Relaxed structures: Y2MnSe4

In Y2MnSe4, one Se atom in 16 was replaced by S or I. All runs used one cell of 28 atoms, in which the atoms and the lattice relaxed.

Y2MnSe4 (I41/amd), spin-polarized, relaxed in HSE06:
{"group": "I4_1/amd", "origin": 2, "cell": {"a": 8.211, "c": 11.6}, "sites": [["Mn", "4b", 0, 0.25, 0.375], ["Se", "16h", 0, 0.0082, 0.7539], ["Y", "8c", 0, 0, 0]]}

Y2MnSe4 (I41/amd), spin-polarized, relaxed in HSEsol:
{"group": "I4_1/amd", "origin": 2, "cell": {"a": 8.128, "c": 11.486}, "sites": [["Mn", "4b", 0, 0.25, 0.375], ["Se", "16h", 0, 0.0074, 0.7536], ["Y", "8c", 0, 0, 0]]}

S substituting for Se in Y2MnSe4 (I41/amd), 1 in 16, spin-polarized, relaxed in r2SCAN:
28
Lattice="0 -5.7794 5.7794 0.0048 -5.7743 -5.7743 11.5477 -0.0048 -0.0048" pbc="T T T"
Se 7.194 -7.178 -4.359
Se 4.375 -4.368 -4.368
Y 7.23 -4.324 -4.324
Se 10.087 -4.309 -4.309
Mn 8.676 -8.649 -2.869
Mn 2.902 -2.884 -2.884
Se 4.286 -7.26 -1.481
Se 7.266 -4.287 -1.47
S 10.032 -1.532 -1.532
Se 7.194 -10.139 -1.399
Y 1.427 -7.229 -1.45
Se 10.132 -7.159 -1.379
Se 1.416 -4.366 -1.406
Y 10.118 -4.293 -1.442
Se 4.403 -1.413 -1.413
Y 7.275 -1.433 -1.433
Mn 11.452 -0.095 -0.095
Mn 5.78 -5.781 -0.002
Se 1.416 -7.186 1.413
Se 10.142 -4.363 1.417
Y 1.449 -4.331 1.448
Y 4.325 -1.445 1.436
Se 7.266 -7.25 1.492
Y 10.118 -7.222 1.486
Se 4.301 -4.298 1.482
Se 1.459 -1.474 1.46
Se 1.459 -4.319 4.305
Y 4.325 -4.343 4.334

S substituting for Se in Y2MnSe4 (I41/amd), 1 in 16, spin-polarized, relaxed in PBEsol:
28
Lattice="0 -5.6982 5.6982 0.0055 -5.6923 -5.6923 11.3773 -0.0055 -0.0055" pbc="T T T"
Se 7.1 -7.088 -4.28
Se 4.297 -4.292 -4.292
Y 7.125 -4.261 -4.261
Se 9.958 -4.262 -4.262
Mn 8.549 -8.528 -2.83
Mn 2.86 -2.842 -2.842
S 9.898 -1.501 -1.501
Se 7.1 -9.979 -1.39
Y 1.403 -7.13 -1.432
Se 4.235 -7.145 -1.447
Se 9.964 -7.069 -1.371
Se 1.414 -4.295 -1.4
Se 7.146 -4.237 -1.434
Y 9.972 -4.231 -1.423
Se 4.329 -1.407 -1.407
Y 7.172 -1.409 -1.409
Mn 11.274 -0.102 -0.102
Mn 5.695 -5.701 -0.003
Se 1.414 -7.098 1.403
Y 1.428 -4.271 1.428
Se 4.253 -4.25 1.448
Se 9.979 -4.29 1.408
Se 1.42 -1.438 1.423
Y 4.259 -1.424 1.416
Se 7.146 -7.132 1.461
Y 9.972 -7.121 1.467
Se 1.42 -4.275 4.26
Y 4.259 -4.282 4.274

S substituting for Se in Y2MnSe4 (I41/amd), 1 in 16, spin-polarized, relaxed in r2SCAN+rVV10:
28
Lattice="0 -5.7528 5.7528 0.0042 -5.7484 -5.7484 11.494 -0.0042 -0.0042" pbc="T T T"
Se 7.163 -7.149 -4.336
Se 4.352 -4.344 -4.344
Y 7.197 -4.304 -4.304
Se 10.045 -4.292 -4.292
Mn 8.635 -8.609 -2.856
Mn 2.889 -2.871 -2.871
Se 4.269 -7.224 -1.472
Se 7.228 -4.27 -1.461
S 9.988 -1.523 -1.523
Se 7.163 -10.089 -1.396
Y 1.42 -7.196 -1.443
Se 10.08 -7.128 -1.376
Se 1.413 -4.343 -1.402
Y 10.071 -4.274 -1.436
Se 4.38 -1.41 -1.41
Y 7.241 -1.426 -1.426
Mn 11.397 -0.096 -0.096
Mn 5.753 -5.755 -0.002
Se 1.413 -7.155 1.409
Y 1.442 -4.311 1.442
Se 10.092 -4.339 1.413
Y 4.305 -1.438 1.43
Se 7.228 -7.213 1.482
Y 10.071 -7.189 1.479
Se 4.284 -4.281 1.472
Se 1.448 -1.463 1.45
Se 1.448 -4.303 4.29
Y 4.305 -4.323 4.315

S substituting for Se in Y2MnSe4 (I41/amd), 1 in 16, spin-polarized, relaxed in HSE06:
28
Lattice="0 -5.7931 5.7931 0.0058 -5.787 -5.787 11.5682 -0.0058 -0.0058" pbc="T T T"
Se 7.199 -7.185 -4.379
Se 4.392 -4.388 -4.388
Y 7.243 -4.334 -4.334
Se 10.097 -4.309 -4.309
Mn 8.692 -8.668 -2.875
Mn 2.908 -2.891 -2.891
Se 4.285 -7.288 -1.494
Y 1.429 -7.246 -1.453
Se 7.288 -4.287 -1.484
S 10.041 -1.547 -1.547
Se 7.199 -10.172 -1.392
Se 10.158 -7.165 -1.371
Se 1.41 -4.386 -1.4
Y 10.136 -4.302 -1.446
Se 4.421 -1.407 -1.407
Y 7.29 -1.437 -1.437
Mn 11.473 -0.096 -0.096
Mn 5.79 -5.795 -0.002
Se 1.41 -7.193 1.407
Se 10.169 -4.383 1.41
Y 4.333 -1.449 1.439
Se 7.288 -7.277 1.506
Y 10.136 -7.239 1.491
Y 1.452 -4.342 1.452
Se 4.3 -4.298 1.495
Se 1.47 -1.489 1.473
Y 4.333 -4.354 4.344
Se 1.47 -4.32 4.305

S substituting for Se in Y2MnSe4 (I41/amd), 1 in 16, spin-polarized, relaxed in HSEsol:
28
Lattice="0 -5.7347 5.7347 0.0051 -5.7291 -5.7291 11.4548 -0.0051 -0.0051" pbc="T T T"
Se 7.131 -7.117 -4.329
Se 4.346 -4.339 -4.339
Y 7.172 -4.289 -4.289
Se 10.003 -4.27 -4.27
Mn 2.879 -2.862 -2.862
Mn 8.606 -8.581 -2.847
Se 4.246 -7.21 -1.475
Se 7.212 -4.248 -1.463
S 9.946 -1.527 -1.527
Se 7.131 -10.064 -1.382
Y 1.414 -7.173 -1.439
Se 10.053 -7.097 -1.362
Se 1.401 -4.338 -1.39
Y 10.037 -4.259 -1.432
Se 4.374 -1.398 -1.398
Y 7.218 -1.421 -1.421
Mn 11.359 -0.096 -0.096
Mn 5.733 -5.737 -0.002
Se 1.401 -7.125 1.396
Y 1.438 -4.297 1.437
Se 10.066 -4.334 1.4
Y 4.29 -1.434 1.425
Se 7.212 -7.198 1.487
Y 10.037 -7.166 1.475
Se 4.262 -4.259 1.475
Se 1.451 -1.467 1.453
Se 1.451 -4.281 4.268
Y 4.29 -4.31 4.301

I substituting for Se in Y2MnSe4 (I41/amd), 1 in 16, spin-polarized, relaxed in r2SCAN:
28
Lattice="0 -5.8158 5.8158 0.0028 -5.8114 -5.8114 11.619 -0.0028 -0.0028" pbc="T T T"
Mn 0.335 -5.488 -5.488
Se 4.376 -4.402 -4.402
Y 7.229 -4.372 -4.372
Y 4.368 -7.274 -4.336
Se 10.102 -4.297 -4.297
Mn 2.89 -2.92 -2.92
Y 4.368 -10.152 -1.459
Se 4.349 -7.293 -1.477
Se 10.212 -7.317 -1.501
Y 10.145 -4.518 -1.463
Se 7.299 -4.329 -1.503
Y 7.08 -1.484 -1.484
Y 1.498 -7.256 -1.44
Se 1.383 -4.396 -1.441
Se 4.305 -1.407 -1.407
I 10.243 -1.366 -1.366
Mn 5.814 -5.801 0.015
Y 10.145 -7.279 1.298
Se 1.383 -7.257 1.419
Y 1.45 -4.392 1.424
Se 10.189 -4.432 1.384
Se 7.222 -1.429 1.372
Se 7.299 -7.318 1.487
Se 4.31 -4.328 1.487
Se 1.512 -1.527 1.517
Mn 8.655 -2.968 2.848
Se 1.512 -4.299 4.289
Se 7.222 -4.443 4.386

I substituting for Se in Y2MnSe4 (I41/amd), 1 in 16, spin-polarized, relaxed in PBEsol:
28
Lattice="0 -5.733 5.733 0.0092 -5.7256 -5.7256 11.4375 -0.0092 -0.0092" pbc="T T T"
Mn 0.348 -5.385 -5.385
Y 4.303 -7.172 -4.273
Se 4.293 -4.331 -4.331
Y 7.121 -4.309 -4.309
Se 9.943 -4.251 -4.251
Mn 2.854 -2.878 -2.878
Se 10.048 -7.227 -1.494
Se 7.169 -4.285 -1.475
Y 6.986 -1.469 -1.469
Y 4.303 -10.006 -1.439
Y 1.471 -7.154 -1.421
Se 4.302 -7.175 -1.442
Y 9.991 -4.449 -1.447
Se 1.379 -4.319 -1.44
Se 4.228 -1.395 -1.395
I 10.111 -1.333 -1.333
Mn 5.73 -5.716 0.017
Y 9.991 -7.18 1.284
Se 1.379 -7.173 1.414
Se 7.169 -7.208 1.448
Se 10.009 -4.357 1.376
Y 1.426 -4.335 1.398
Se 7.125 -1.425 1.355
Se 4.257 -4.281 1.452
Se 1.472 -1.511 1.475
Mn 8.519 -2.925 2.808
Se 1.472 -4.258 4.222
Se 7.125 -4.378 4.308

I substituting for Se in Y2MnSe4 (I41/amd), 1 in 16, spin-polarized, relaxed in r2SCAN+rVV10:
28
Lattice="0 -5.7917 5.7917 0.0062 -5.7824 -5.7824 11.5615 -0.0062 -0.0062" pbc="T T T"
Mn 0.347 -5.45 -5.45
Se 4.35 -4.38 -4.38
Y 7.193 -4.352 -4.352
Y 4.35 -7.242 -4.315
Se 10.051 -4.281 -4.281
Mn 2.88 -2.906 -2.906
Y 4.35 -10.107 -1.451
Se 4.334 -7.258 -1.466
Se 10.161 -7.287 -1.496
Y 10.095 -4.494 -1.457
Se 7.26 -4.313 -1.493
Y 7.052 -1.479 -1.479
Y 1.491 -7.225 -1.433
Se 1.379 -4.375 -1.44
Se 4.282 -1.403 -1.403
I 10.202 -1.355 -1.355
Mn 5.789 -5.775 0.016
Y 10.095 -7.249 1.298
Se 1.379 -7.232 1.417
Y 1.443 -4.377 1.415
Se 10.135 -4.41 1.381
Se 7.191 -1.428 1.367
Se 7.26 -7.284 1.478
Se 4.292 -4.315 1.477
Se 1.499 -1.526 1.504
Mn 8.611 -2.957 2.835
Se 1.499 -4.288 4.266
Se 7.191 -4.425 4.364
